Relaxed structures: SrGeV2O8

Films of SrGeV2O8 were cut with (100) or (110) faces. Each has the bulk's composition, and bare surfaces. Indices refer to the conventional cell of the ordered crystal (C2/m). The in-plane lattice was held at the bulk's, and all atoms relaxed.

The (110) surface of SrGeV2O8 (C2/m), 9.2 Å film, relaxed in HSE06 (VASP):
24
Lattice="7.1646 0.0237 0 -0.1566 5.0633 0 0 0 21.018" pbc="T T F"
O 3.801 1.183 4.883
V 3.682 1.184 6.449
O 3.622 4.621 7.04
O 2.326 2.215 7.062
O 4.913 2.221 7.248
Ge 3.545 3.201 8.152
Sr -0.016 2.823 8.345
O 2.161 3.933 9.166
O 3.293 1.518 9.329
O 4.901 3.783 9.318
O 0.65 0.944 9.734
V 2.219 0.445 9.961
V 5.133 3.721 11.057
O 6.701 3.222 11.284
O 2.451 0.382 11.7
O 4.058 2.647 11.689
O 5.19 0.232 11.852
Sr 0.203 1.319 12.673
Ge 3.806 0.965 12.866
O 2.438 1.944 13.77
O 5.025 1.95 13.956
O 3.572 4.608 13.978
V 3.669 2.982 14.569
O 3.55 2.983 16.135

The (110) surface of SrGeV2O8 (C2/m), 9.2 Å film, relaxed in PBEsol (Quantum ESPRESSO):
24
Lattice="7.1212 0.0003 0 -0.1719 5.0182 0 0 0 21.018" pbc="T T F"
O 3.657 1.111 4.865
V 3.577 1.117 6.447
O 3.504 4.498 7.025
O 2.206 2.116 7.095
O 4.847 2.141 7.227
Ge 3.475 3.096 8.174
Sr -0.059 2.747 8.358
O 2.085 3.833 9.208
O 3.294 1.462 9.346
O 4.869 3.751 9.285
O 0.609 0.925 9.783
V 2.182 0.4 9.99
V 5.111 3.705 11.028
O 6.685 3.18 11.235
O 2.425 0.353 11.733
O 4 2.643 11.672
O 5.209 0.271 11.81
Sr 0.232 1.357 12.66
Ge 3.819 1.008 12.844
O 2.447 1.964 13.791
O 5.088 1.988 13.923
O 3.617 4.624 13.993
V 3.717 2.987 14.571
O 3.637 2.993 16.153

The (110) surface of SrGeV2O8 (C2/m), 9.2 Å film, relaxed in r2SCAN (VASP):
24
Lattice="7.1703 -0.0271 0 -0.1924 5.0104 0 0 0 21.018" pbc="T T F"
O 3.674 1.085 4.846
V 3.594 1.084 6.433
O 3.507 4.463 7.031
O 2.228 2.083 7.097
O 4.853 2.114 7.227
Ge 3.489 3.062 8.181
Sr -0.072 2.75 8.334
O 2.105 3.809 9.211
O 3.319 1.45 9.343
O 4.877 3.725 9.287
O 0.622 0.899 9.769
V 2.202 0.385 9.988
V 5.126 3.685 11.03
O 6.706 3.171 11.249
O 2.451 0.344 11.731
O 4.009 2.62 11.675
O 5.223 0.26 11.807
Sr 0.23 1.347 12.684
Ge 3.839 1.007 12.837
O 2.475 1.955 13.791
O 5.1 1.987 13.921
O 3.629 4.617 13.987
V 3.734 2.985 14.585
O 3.654 2.984 16.172
